Relaxed structures from a DFT study of the 180° domain wall on (010) in polar orthorhombic (Pca21) Hf0.500Zr0.500O2

They can include metastable forms and reference structures, such as a clean host or a free molecule. Learned potentials proposed many of the starting structures, and made any amorphous part.

The alloy with the wall at one place (28 Hf, 112 O and 28 Zr atoms), relaxed in r2SCAN+rVV10:
168
Lattice="5.0632 5.2503 0.0001 -5.0632 5.2503 0.0002 -0.0002 0.0014 35.2113" pbc="T T T"
O -1.233 1.37 0.226
O -3.746 6.5 0.225
O 1.312 6.494 0.215
O -1.224 6.614 0.225
Zr 0.069 2.801 1.156
Hf -2.453 5.067 1.154
Hf 2.611 5.072 1.151
Zr 0.079 8.051 1.165
O -3.086 3.301 2.124
O 1.958 3.311 2.119
O -0.58 4.596 2.11
O -0.578 9.843 2.125
O -0.56 1.96 2.903
O -3.102 5.923 2.882
O 1.979 5.932 2.883
O -0.558 7.212 2.899
Hf 0.102 0.176 3.853
Zr 0.101 5.419 3.853
Zr -2.438 7.71 3.851
Hf 2.633 7.697 3.857
O -1.167 3.845 4.815
O -3.703 4.01 4.8
O 1.366 4.021 4.832
O -1.162 9.12 4.82
O -1.166 1.228 5.229
O -1.162 6.488 5.233
O -3.709 6.644 5.223
O 1.373 6.647 5.233
Hf 0.096 2.793 6.188
Zr -2.441 5.081 6.19
Hf 2.639 5.08 6.189
Hf 0.099 8.047 6.183
O -3.136 3.304 7.167
O 1.934 3.311 7.167
O -0.594 4.541 7.175
O -0.595 9.801 7.183
O -0.57 1.925 7.898
O -3.123 5.927 7.904
O 1.959 5.93 7.895
O -0.579 7.18 7.888
Hf 0.105 0.167 8.887
Zr 0.108 5.411 8.882
Zr -2.425 7.716 8.88
Zr 2.637 7.706 8.88
O -1.154 3.845 9.867
O -3.691 4.029 9.857
O 1.384 4.032 9.871
O -1.152 9.111 9.864
O -3.691 6.65 10.248
O -1.154 1.21 10.258
O -1.153 6.477 10.255
O 1.386 6.645 10.263
Zr 0.104 2.788 11.241
Zr -2.428 5.087 11.237
Hf 2.642 5.084 11.235
Zr 0.106 8.04 11.239
O -3.108 3.314 12.224
O 1.962 3.316 12.213
O -0.578 4.563 12.23
O -0.591 9.815 12.232
O -3.147 5.943 12.944
O 1.94 5.941 12.941
O -0.597 1.934 12.955
O -0.59 7.176 12.951
Hf 0.096 0.171 13.937
Hf 0.102 5.423 13.933
Zr -2.439 7.709 13.934
Hf 2.633 7.705 13.929
O -1.167 3.854 14.892
O -3.691 4.026 14.886
O 1.355 4.019 14.896
O -1.161 9.116 14.896
O -1.162 1.242 15.304
O -1.168 6.471 15.306
O -3.704 6.636 15.319
O 1.367 6.647 15.287
Hf 0.093 2.797 16.265
Hf -2.431 5.072 16.264
Zr 2.63 5.088 16.271
Zr 0.105 8.049 16.272
O -3.074 3.296 17.228
O 1.949 3.298 17.231
O -0.565 4.578 17.223
O -0.562 9.827 17.245
O -0.573 1.954 17.998
O -3.107 5.912 17.994
O 1.959 5.931 18.004
O -0.573 7.208 18.004
Hf 0.081 0.181 18.969
Zr 0.073 5.423 18.962
Zr -2.46 7.7 18.959
Hf 2.616 7.696 18.97
O 1.314 3.886 19.917
O -1.228 3.985 19.896
O 3.842 4.011 19.909
O 1.307 9.127 19.884
O -1.199 1.251 20.34
O -1.193 6.504 20.349
O -3.732 6.617 20.339
O 1.349 6.622 20.354
Zr 0.041 2.802 21.294
Zr -2.487 5.074 21.289
Hf 2.569 5.074 21.283
Zr 0.041 8.052 21.285
O -4.375 4.59 22.242
O -1.849 3.298 22.259
O 0.686 4.6 22.251
O -1.854 8.559 22.258
O 0.701 1.961 23.025
O -1.839 5.934 23.025
O 3.211 5.937 23.012
O 0.683 7.214 23.034
Zr 0.023 0.172 23.981
Hf 0.022 5.429 23.985
Hf -2.506 7.705 23.987
Hf 2.551 7.697 23.986
O 1.29 3.864 24.933
O -1.24 4.017 24.933
O 3.817 4.011 24.943
O 1.296 9.106 24.945
O -1.246 1.396 25.359
O -3.768 6.493 25.362
O 1.29 6.483 25.356
O -1.239 6.641 25.359
Hf 0.023 2.801 26.305
Hf -2.507 5.078 26.308
Hf 2.552 5.078 26.309
Hf 0.023 8.048 26.308
O -1.81 3.321 27.288
O -4.342 4.559 27.287
O 0.72 4.558 27.287
O -1.81 8.571 27.291
O 0.685 1.943 28.016
O -1.844 5.935 28.02
O 3.215 5.933 28.02
O 0.688 7.192 28.015
Zr 0.013 0.164 29.002
Zr 0.015 5.419 29.004
Zr -2.519 7.713 29.003
Zr 2.545 7.715 29.004
O 1.272 3.857 29.981
O -1.261 4.026 29.98
O 3.807 4.019 29.989
O 1.267 9.098 29.985
O -1.263 1.396 30.379
O -3.793 6.481 30.379
O 1.264 6.491 30.39
O -1.257 6.653 30.388
Zr 0.007 2.795 31.36
Zr -2.52 5.085 31.36
Zr 2.538 5.085 31.361
Hf 0.003 8.047 31.355
O -1.871 3.295 32.326
O -4.404 4.576 32.313
O 0.659 4.583 32.325
O -1.852 8.546 32.333
O 0.706 1.958 33.091
O -1.841 5.925 33.098
O 3.218 5.935 33.09
O 0.686 7.206 33.087
Zr 0.04 0.174 34.051
Hf 0.033 5.433 34.056
Hf -2.495 7.697 34.06
Hf 2.558 7.696 34.055
O -1.198 3.882 34.975
O -3.718 3.992 34.987
O 1.34 4 34.977
O -1.203 9.126 34.997

The alloy with the wall at one place (28 Hf, 112 O and 28 Zr atoms), relaxed in r2SCAN+rVV10:
168
Lattice="5.0632 5.2503 0.0002 -5.0632 5.2503 0 0.001 0.0009 35.2115" pbc="T T T"
O -1.279 1.364 0.229
O -3.813 6.496 0.218
O 1.267 6.507 0.227
O -1.276 6.624 0.22
Zr 0.024 2.801 1.172
Zr -2.512 5.072 1.166
Hf 2.555 5.074 1.163
Zr 0.019 8.051 1.164
O -3.159 3.302 2.142
O 1.925 3.302 2.133
O -0.615 4.592 2.13
O 4.432 4.597 2.12
O -0.633 1.966 2.909
O -3.154 5.938 2.9
O 1.909 5.931 2.895
O -0.625 7.208 2.906
Zr 0.035 0.171 3.862
Hf 0.046 5.428 3.861
Hf -2.49 7.701 3.865
Hf 2.571 7.7 3.866
O -1.227 3.865 4.811
O -3.755 4.01 4.821
O 1.304 4.017 4.812
O -1.233 9.104 4.824
O 1.308 1.397 5.241
O -1.226 6.482 5.232
O 3.829 6.491 5.243
O 1.303 6.64 5.233
Hf 0.039 2.801 6.184
Hf -2.489 5.079 6.186
Hf 2.569 5.076 6.189
Hf 0.041 8.047 6.187
O -3.19 3.319 7.168
O 1.871 3.321 7.168
O -0.657 4.558 7.165
O -0.659 9.807 7.166
O -0.622 1.942 7.895
O -3.152 5.931 7.898
O 1.905 5.936 7.898
O -0.626 7.191 7.894
Zr 0.05 0.163 8.88
Zr 0.047 5.418 8.883
Zr -2.482 7.713 8.883
Zr 2.581 7.712 8.882
O -1.209 3.856 9.861
O -3.744 4.018 9.868
O 1.324 4.025 9.86
O -1.204 9.096 9.863
O 1.326 1.395 10.258
O -1.201 6.49 10.269
O 3.855 6.479 10.257
O 1.32 6.652 10.266
Zr 0.056 2.794 11.239
Zr -2.476 5.085 11.24
Zr 2.583 5.083 11.239
Hf 0.059 8.046 11.234
O -3.149 3.295 12.21
O 1.933 3.294 12.206
O -0.599 4.58 12.206
O -0.595 9.826 12.191
O -0.645 1.956 12.969
O -3.156 5.934 12.97
O 1.902 5.923 12.976
O -0.624 7.204 12.966
Zr 0.023 0.174 13.93
Hf 0.028 5.43 13.936
Hf -2.496 7.695 13.937
Hf 2.556 7.695 13.936
O 1.261 3.883 14.856
O -1.279 3.998 14.859
O 3.782 3.992 14.863
O 1.266 9.124 14.874
O 1.295 1.372 15.318
O -1.249 6.495 15.306
O 3.808 6.502 15.314
O 1.288 6.613 15.313
Zr -0.014 2.802 16.247
Hf -2.549 5.068 16.244
Hf 2.517 5.072 16.242
Zr -0.009 8.052 16.255
O -1.907 3.308 17.218
O 3.16 3.307 17.206
O -4.428 4.598 17.211
O 0.65 4.591 17.205
O 0.609 1.959 17.991
O -1.905 5.929 17.968
O 3.155 5.928 17.977
O 0.634 7.214 17.991
Hf -0.043 0.178 18.943
Zr -0.032 5.419 18.944
Zr -2.564 7.707 18.941
Hf 2.497 7.702 18.948
O 1.232 3.859 19.919
O -1.303 4.003 19.903
O 3.767 4.029 19.91
O 1.225 9.107 19.896
O -1.302 1.393 20.317
O -3.845 6.48 20.314
O 1.238 6.488 20.327
O -1.296 6.649 20.319
Hf -0.035 2.79 21.276
Zr -2.569 5.083 21.281
Hf 2.499 5.079 21.279
Hf -0.032 8.052 21.276
O -1.859 3.308 22.263
O 3.191 3.309 22.251
O 0.669 4.547 22.265
O 0.649 9.796 22.273
O 0.635 1.925 22.983
O -1.889 5.931 22.993
O 3.182 5.927 22.986
O 0.642 7.181 22.982
Hf -0.048 0.168 23.977
Zr -0.036 5.413 23.973
Zr -2.574 7.715 23.969
Zr 2.49 7.709 23.972
O 1.211 9.105 24.945
O 1.223 3.851 24.965
O -1.313 4.024 24.957
O 3.749 4.04 24.951
O -1.315 1.389 25.347
O -3.852 6.47 25.338
O -1.314 6.657 25.344
O 1.224 6.47 25.356
Zr -0.043 2.787 26.332
Zr -2.575 5.09 26.327
Hf 2.489 5.083 26.326
Zr -0.039 8.043 26.329
O -1.893 3.313 27.316
O 3.167 3.319 27.301
O 0.658 4.565 27.323
O 0.64 9.815 27.32
O 0.658 1.925 28.039
O -1.856 5.94 28.034
O 3.192 5.946 28.03
O 0.657 7.186 28.046
Hf -0.035 0.178 29.025
Hf -0.034 5.417 29.025
Zr -2.56 7.712 29.024
Hf 2.495 7.704 29.018
O 1.22 3.856 29.989
O -1.303 4.019 29.984
O 3.768 4.028 29.977
O 1.237 9.116 29.977
O -1.297 1.405 30.384
O -3.838 6.482 30.407
O 1.234 6.482 30.382
O -1.301 6.629 30.4
Hf -0.044 2.801 31.357
Hf -2.571 5.075 31.355
Zr 2.502 5.087 31.361
Zr -0.026 8.047 31.36
O -1.907 3.298 32.322
O 3.16 3.297 32.315
O 0.624 4.571 32.321
O 0.631 9.836 32.326
O 0.617 1.956 33.09
O -1.897 5.923 33.078
O 3.175 5.923 33.098
O 0.658 7.207 33.091
Zr -2.549 7.7 34.047
Hf -0.014 0.181 34.058
Zr -0.011 5.425 34.054
Hf 2.522 7.698 34.061
O -1.249 3.869 34.994
O -3.775 3.992 34.979
O 1.288 4.004 35.006
O -1.246 9.145 34.987

The alloy with the wall at one place (28 Hf, 112 O and 28 Zr atoms), relaxed in r2SCAN+rVV10:
168
Lattice="5.0632 5.2503 0 -5.0632 5.2503 0 0.0019 0.0017 35.2115" pbc="T T T"
O -1.284 1.364 0.231
O -3.818 6.496 0.22
O 1.262 6.507 0.229
O -1.281 6.625 0.222
Zr 0.018 2.801 1.173
Zr -2.517 5.072 1.167
Hf 2.55 5.074 1.164
Zr 0.014 8.051 1.165
O -3.162 3.3 2.14
O 1.922 3.3 2.132
O -0.618 4.594 2.129
O 4.428 4.598 2.118
O -0.638 1.967 2.912
O -3.159 5.936 2.902
O 1.904 5.929 2.897
O -0.631 7.209 2.909
Zr 0.026 0.172 3.863
Hf 0.037 5.429 3.862
Hf -2.499 7.699 3.866
Hf 2.562 7.699 3.867
O -1.237 3.869 4.805
O -3.765 4.005 4.815
O 1.294 4.012 4.806
O -1.243 9.109 4.818
O 1.3 1.389 5.246
O -1.234 6.489 5.236
O 3.82 6.498 5.247
O 1.294 6.633 5.237
Hf 0.032 2.804 6.182
Hf -2.495 5.074 6.182
Hf 2.563 5.072 6.185
Hf 0.035 8.05 6.184
O -3.171 3.302 7.143
O 1.89 3.305 7.144
O -0.638 4.575 7.141
O -0.64 9.823 7.142
O -0.615 1.962 7.913
O -3.145 5.912 7.916
O 1.912 5.915 7.915
O -0.62 7.21 7.912
Zr 0.019 0.173 8.88
Zr 0.017 5.428 8.882
Zr -2.515 7.702 8.88
Zr 2.548 7.702 8.882
O 1.254 3.882 9.83
O -1.279 4 9.829
O 3.791 3.988 9.836
O 1.25 9.124 9.833
O 1.285 1.37 10.264
O -1.241 6.516 10.277
O 3.814 6.504 10.262
O 1.279 6.627 10.272
Zr -0.013 2.8 11.217
Zr -2.542 5.077 11.216
Zr 2.518 5.075 11.216
Hf -0.017 8.051 11.209
O -1.902 3.293 12.187
O 0.627 4.583 12.184
O -1.886 8.541 12.189
O 0.627 9.826 12.171
O 0.651 1.953 12.947
O 3.163 5.935 12.945
O 0.632 7.202 12.944
O -1.897 5.926 12.954
Zr -0.028 0.166 13.908
Hf -0.037 5.425 13.912
Hf -2.562 7.702 13.916
Hf 2.491 7.698 13.909
O 1.236 3.865 14.862
O -1.302 4.019 14.867
O 3.758 4.015 14.873
O 1.241 9.105 14.876
O -1.307 1.394 15.282
O -3.819 6.482 15.287
O 1.238 6.473 15.275
O -1.298 6.639 15.282
Zr -0.03 2.792 16.245
Hf -2.562 5.075 16.245
Hf 2.504 5.083 16.24
Zr -0.025 8.041 16.253
O -1.884 3.327 17.238
O 3.183 3.326 17.226
O -4.405 4.578 17.23
O 0.673 4.572 17.226
O -1.874 5.947 17.945
O 0.64 1.943 17.968
O 3.187 5.946 17.953
O 0.668 7.197 17.965
Hf -0.039 0.174 18.939
Zr -0.028 5.415 18.94
Zr -2.561 7.712 18.938
Hf 2.501 7.706 18.946
O 1.232 3.853 19.925
O -1.303 4.011 19.908
O 3.768 4.037 19.915
O 1.225 9.099 19.9
O -1.303 1.398 20.312
O -3.845 6.475 20.309
O 1.237 6.484 20.321
O -1.296 6.654 20.313
Hf -0.035 2.789 21.279
Zr -2.569 5.085 21.283
Hf 2.498 5.081 21.28
Hf -0.033 8.052 21.277
O -1.857 3.309 22.267
O 3.193 3.311 22.254
O 0.671 4.546 22.269
O 0.651 9.795 22.276
O 0.639 1.923 22.982
O -1.885 5.934 22.992
O 3.185 5.929 22.985
O 0.646 7.18 22.981
Hf -0.048 0.167 23.978
Zr -0.036 5.412 23.975
Zr -2.574 7.716 23.97
Zr 2.49 7.71 23.973
O 1.21 9.105 24.947
O 1.222 3.851 24.967
O -1.314 4.025 24.959
O 3.748 4.041 24.953
O -1.315 1.39 25.348
O -3.852 6.47 25.339
O -1.315 6.658 25.345
O 1.223 6.47 25.357
Zr -0.044 2.788 26.333
Zr -2.576 5.091 26.328
Hf 2.488 5.083 26.328
Zr -0.04 8.043 26.331
O -1.894 3.313 27.318
O 3.165 3.319 27.303
O 0.656 4.565 27.324
O 0.639 9.816 27.321
O 0.656 1.925 28.041
O -1.858 5.941 28.036
O 3.19 5.946 28.031
O 0.655 7.187 28.048
Hf -0.038 0.178 29.026
Hf -0.037 5.418 29.027
Zr -2.563 7.712 29.026
Hf 2.492 7.704 29.02
O 1.217 3.856 29.99
O -1.306 4.019 29.986
O 3.765 4.028 29.979
O 1.234 9.116 29.979
O -1.3 1.405 30.386
O -3.841 6.483 30.409
O 1.231 6.483 30.384
O -1.304 6.63 30.402
Hf -0.047 2.801 31.358
Hf -2.575 5.075 31.356
Zr 2.498 5.087 31.362
Zr -0.029 8.047 31.361
O -1.911 3.298 32.324
O 3.156 3.297 32.316
O 0.62 4.572 32.322
O 0.627 9.836 32.327
O 0.613 1.956 33.092
O -1.901 5.923 33.08
O 3.17 5.923 33.1
O 0.653 7.207 33.093
Zr -2.554 7.7 34.048
Hf -0.019 0.181 34.059
Zr -0.015 5.425 34.056
Hf 2.518 7.698 34.062
O -1.253 3.87 34.995
O -3.779 3.992 34.979
O 1.284 4.004 35.007
O -1.25 9.146 34.988

The alloy with the wall at one place (28 Hf, 112 O and 28 Zr atoms), relaxed in r2SCAN+rVV10:
168
Lattice="5.0632 5.2503 0 -5.0632 5.2503 0 0.0019 0.0017 35.2115" pbc="T T T"
O -1.227 1.363 0.224
O -3.76 6.496 0.214
O 1.319 6.507 0.222
O -1.224 6.624 0.215
Zr 0.076 2.801 1.167
Zr -2.459 5.072 1.161
Hf 2.608 5.074 1.158
Zr 0.072 8.051 1.159
O -3.107 3.303 2.137
O 1.978 3.302 2.128
O -0.562 4.592 2.126
O -0.579 9.847 2.115
O -0.58 1.966 2.904
O -3.101 5.938 2.895
O 1.962 5.931 2.889
O -0.573 7.208 2.901
Zr 0.088 0.171 3.856
Hf 0.099 5.428 3.856
Hf -2.437 7.701 3.86
Hf 2.624 7.7 3.861
O -1.174 3.864 4.807
O -3.702 4.01 4.817
O 1.357 4.017 4.808
O -1.18 9.104 4.819
O -1.181 1.24 5.237
O -1.173 6.481 5.226
O -3.702 6.648 5.236
O 1.356 6.641 5.228
Hf 0.091 2.8 6.179
Hf -2.436 5.079 6.181
Hf 2.622 5.076 6.184
Hf 0.093 8.046 6.182
O -3.141 3.322 7.167
O 1.921 3.323 7.166
O -0.608 4.556 7.164
O -0.61 9.805 7.164
O -0.571 1.94 7.888
O -3.1 5.933 7.892
O 1.957 5.938 7.891
O -0.575 7.189 7.887
Zr 0.107 0.162 8.875
Zr 0.104 5.416 8.877
Zr -2.426 7.716 8.877
Zr 2.638 7.714 8.877
O -1.152 3.851 9.864
O -3.688 4.024 9.871
O 1.381 4.031 9.863
O -1.147 9.091 9.866
O -1.151 1.222 10.248
O -3.681 6.653 10.25
O -1.145 6.482 10.261
O 1.376 6.661 10.258
Zr 0.109 2.79 11.24
Zr -2.422 5.089 11.24
Zr 2.636 5.088 11.239
Hf 0.111 8.042 11.234
O -3.124 3.313 12.232
O 1.958 3.313 12.229
O -0.573 4.564 12.227
O -0.571 9.808 12.213
O -0.613 1.935 12.945
O -3.123 5.954 12.946
O -0.591 7.186 12.944
O 1.935 5.945 12.951
Zr 0.096 0.163 13.929
Hf 0.102 5.423 13.934
Hf -2.426 7.703 13.934
Hf 2.627 7.705 13.934
O -1.168 3.861 14.883
O -3.688 4.018 14.898
O 1.369 4.023 14.887
O -1.172 9.104 14.9
O -1.174 1.234 15.306
O -1.168 6.477 15.299
O -3.688 6.643 15.306
O 1.37 6.636 15.303
Zr 0.094 2.794 16.266
Hf -2.429 5.075 16.264
Hf 2.634 5.077 16.264
Zr 0.105 8.047 16.276
O -3.072 3.305 17.234
O 1.971 3.314 17.23
O -0.568 4.594 17.221
O -0.567 9.842 17.233
O -0.57 1.964 18.014
O -3.112 5.921 17.99
O 1.969 5.933 17.994
O -0.568 7.215 18.008
Hf 0.079 0.182 18.965
Zr 0.081 5.426 18.962
Zr -2.459 7.702 18.962
Hf 2.612 7.695 18.969
O 1.314 3.881 19.912
O -1.222 3.984 19.894
O 3.848 4.01 19.903
O 1.303 9.125 19.885
O -1.194 1.254 20.347
O -3.737 6.621 20.339
O -1.188 6.508 20.353
O 1.347 6.627 20.355
Hf 0.035 2.801 21.276
Zr -2.496 5.072 21.281
Hf 2.571 5.073 21.276
Hf 0.036 8.059 21.273
O -1.828 3.287 22.239
O 0.7 4.568 22.242
O -1.841 8.539 22.228
O -4.381 4.565 22.25
O 0.659 1.943 23.004
O -1.865 5.913 23.016
O 3.206 5.909 23.008
O 0.665 7.199 23.005
Hf 0.004 0.171 23.977
Zr 0.016 5.417 23.974
Zr -2.522 7.711 23.969
Zr 2.542 7.704 23.973
O -1.258 4.015 24.949
O 3.804 4.032 24.944
O 1.266 9.113 24.937
O 1.278 3.859 24.957
O -3.796 6.475 25.341
O -1.258 6.651 25.348
O -1.259 1.383 25.351
O 1.28 6.475 25.36
Zr 0.013 2.788 26.327
Zr -2.519 5.089 26.322
Hf 2.545 5.081 26.322
Zr 0.017 8.044 26.324
O -1.842 3.311 27.309
O -4.372 4.567 27.313
O 0.708 4.566 27.316
O -1.846 8.567 27.295
O 0.707 1.927 28.038
O -1.808 5.938 28.033
O 3.241 5.943 28.029
O 0.705 7.189 28.045
Hf 0.017 0.178 29.02
Hf 0.018 5.418 29.021
Zr -2.508 7.711 29.02
Hf 2.547 7.703 29.014
O 1.273 3.856 29.984
O -1.25 4.018 29.979
O 3.821 4.027 29.973
O 1.29 9.117 29.972
O -1.244 1.404 30.381
O -3.786 6.483 30.404
O 1.286 6.483 30.378
O -1.248 6.628 30.396
Hf -2.519 5.074 31.35
Hf 0.009 2.801 31.352
Zr 2.555 5.086 31.355
Zr 0.028 8.047 31.355
O -1.854 3.298 32.318
O -4.38 4.585 32.321
O 0.677 4.571 32.316
O -1.851 8.547 32.309
O 0.67 1.956 33.086
O -1.845 5.922 33.074
O 3.227 5.922 33.094
O 0.71 7.207 33.087
Zr 0.042 5.425 34.049
Zr -2.496 7.7 34.042
Hf 0.038 0.181 34.053
Hf 2.575 7.697 34.056
O -1.195 3.87 34.989
O -3.722 3.992 34.974
O 1.342 4.004 35.001
O -1.193 9.146 34.982

The alloy with the wall at one place (28 Hf, 112 O and 28 Zr atoms), relaxed in r2SCAN+rVV10:
168
Lattice="5.0632 5.2503 0 -5.0632 5.2503 0 0.0019 0.0017 35.2115" pbc="T T T"
O -1.222 1.363 0.226
O -3.756 6.496 0.216
O 1.324 6.507 0.224
O -1.219 6.624 0.217
Zr 0.081 2.8 1.168
Zr -2.455 5.072 1.163
Hf 2.612 5.074 1.159
Zr 0.076 8.05 1.16
O -3.102 3.302 2.138
O 1.982 3.301 2.129
O -0.558 4.592 2.127
O -0.575 9.847 2.115
O -0.576 1.965 2.905
O -3.097 5.937 2.896
O 1.965 5.93 2.891
O -0.569 7.208 2.902
Zr 0.091 0.171 3.857
Hf 0.102 5.428 3.857
Hf -2.434 7.701 3.861
Hf 2.627 7.7 3.862
O -1.171 3.864 4.807
O -3.699 4.01 4.818
O 1.36 4.017 4.809
O -1.177 9.104 4.82
O -1.178 1.24 5.239
O -1.17 6.481 5.227
O -3.699 6.647 5.237
O 1.358 6.641 5.229
Hf 0.093 2.8 6.18
Hf -2.434 5.079 6.182
Hf 2.624 5.076 6.185
Hf 0.096 8.046 6.183
O -3.139 3.321 7.167
O 1.923 3.323 7.166
O -0.606 4.556 7.164
O -0.608 9.805 7.164
O -0.569 1.94 7.889
O -3.099 5.933 7.893
O 1.958 5.937 7.892
O -0.573 7.189 7.888
Zr 0.107 0.162 8.876
Zr 0.104 5.416 8.878
Zr -2.425 7.715 8.878
Zr 2.638 7.714 8.877
O -1.152 3.851 9.864
O -3.687 4.024 9.872
O 1.381 4.031 9.864
O -1.147 9.09 9.867
O -1.151 1.221 10.248
O -3.681 6.654 10.25
O -1.144 6.482 10.261
O 1.376 6.661 10.258
Zr 0.108 2.789 11.241
Zr -2.423 5.09 11.24
Zr 2.635 5.088 11.239
Hf 0.11 8.041 11.235
O -3.129 3.315 12.235
O 1.953 3.315 12.232
O -0.578 4.561 12.23
O -0.576 9.805 12.216
O -0.616 1.933 12.943
O 1.932 5.945 12.95
O -3.126 5.955 12.944
O -0.594 7.184 12.943
Zr 0.096 0.162 13.929
Hf 0.101 5.422 13.934
Hf -2.426 7.703 13.934
Hf 2.627 7.706 13.933
O -1.169 3.856 14.889
O -3.688 4.022 14.905
O 1.37 4.027 14.893
O -1.172 9.099 14.908
O -1.175 1.226 15.304
O -1.169 6.469 15.295
O 1.369 6.643 15.299
O -3.689 6.65 15.302
Zr 0.09 2.79 16.27
Hf -2.434 5.08 16.27
Hf 2.629 5.081 16.268
Zr 0.101 8.042 16.28
O -0.599 4.577 17.246
O -3.104 3.322 17.259
O 1.939 3.332 17.256
O -0.6 9.824 17.26
O -0.592 1.944 17.996
O -3.137 5.943 17.972
O 1.946 5.951 17.975
O -0.593 7.195 17.988
Hf 0.094 0.175 18.966
Zr 0.094 5.417 18.966
Zr -2.444 7.714 18.965
Hf 2.626 7.701 18.971
O -1.172 3.844 19.929
O -3.708 4.014 19.914
O 1.362 4.025 19.946
O -1.166 9.118 19.934
O -1.169 1.232 20.343
O -1.165 6.492 20.347
O -3.712 6.642 20.337
O 1.37 6.646 20.347
Hf 0.096 2.797 21.302
Zr -2.441 5.08 21.304
Hf 2.639 5.077 21.304
Hf 0.1 8.052 21.297
O -3.109 3.288 22.258
O 1.958 3.295 22.261
O -0.568 4.561 22.267
O -0.568 9.82 22.273
O -0.559 1.946 23.031
O -3.11 5.908 23.041
O 1.969 5.913 23.03
O -0.568 7.201 23.021
Hf 0.077 0.178 24.005
Zr 0.078 5.426 23.996
Zr -2.454 7.706 23.998
Zr 2.61 7.696 23.997
O -1.218 3.993 24.945
O 3.844 4.008 24.942
O 1.305 9.135 24.932
O 1.319 3.887 24.954
O -1.19 1.244 25.383
O -1.19 6.508 25.379
O -3.729 6.619 25.377
O 1.35 6.616 25.394
Zr 0.044 2.801 26.331
Zr -2.489 5.077 26.327
Hf 2.574 5.076 26.323
Zr 0.045 8.054 26.329
O -1.85 3.292 27.294
O -4.379 4.585 27.297
O 0.699 4.587 27.301
O -1.854 8.547 27.278
O 0.687 1.944 28.065
O -1.827 5.921 28.06
O 3.222 5.927 28.056
O 0.686 7.205 28.071
Hf 0.023 0.182 29.026
Hf 0.024 5.421 29.027
Zr -2.502 7.708 29.025
Hf 2.553 7.699 29.02
O 1.282 3.863 29.982
O -1.241 4.011 29.977
O 3.829 4.02 29.971
O 1.299 9.123 29.97
O -1.235 1.399 30.389
O -3.776 6.487 30.412
O 1.296 6.487 30.387
O -1.239 6.624 30.405
Hf 0.018 2.802 31.353
Hf -2.51 5.073 31.351
Zr 2.563 5.085 31.357
Zr 0.036 8.049 31.357
O -1.85 3.296 32.318
O -4.376 4.587 32.321
O 0.681 4.572 32.316
O -1.846 8.546 32.31
O 0.672 1.958 33.09
O -1.842 5.92 33.078
O 3.23 5.92 33.098
O 0.712 7.209 33.09
Zr -2.492 7.699 34.044
Hf 0.043 0.181 34.054
Zr 0.047 5.425 34.051
Hf 2.58 7.697 34.057
O -1.191 3.869 34.99
O -3.717 3.992 34.975
O 1.347 4.004 35.002
O -1.188 9.145 34.983
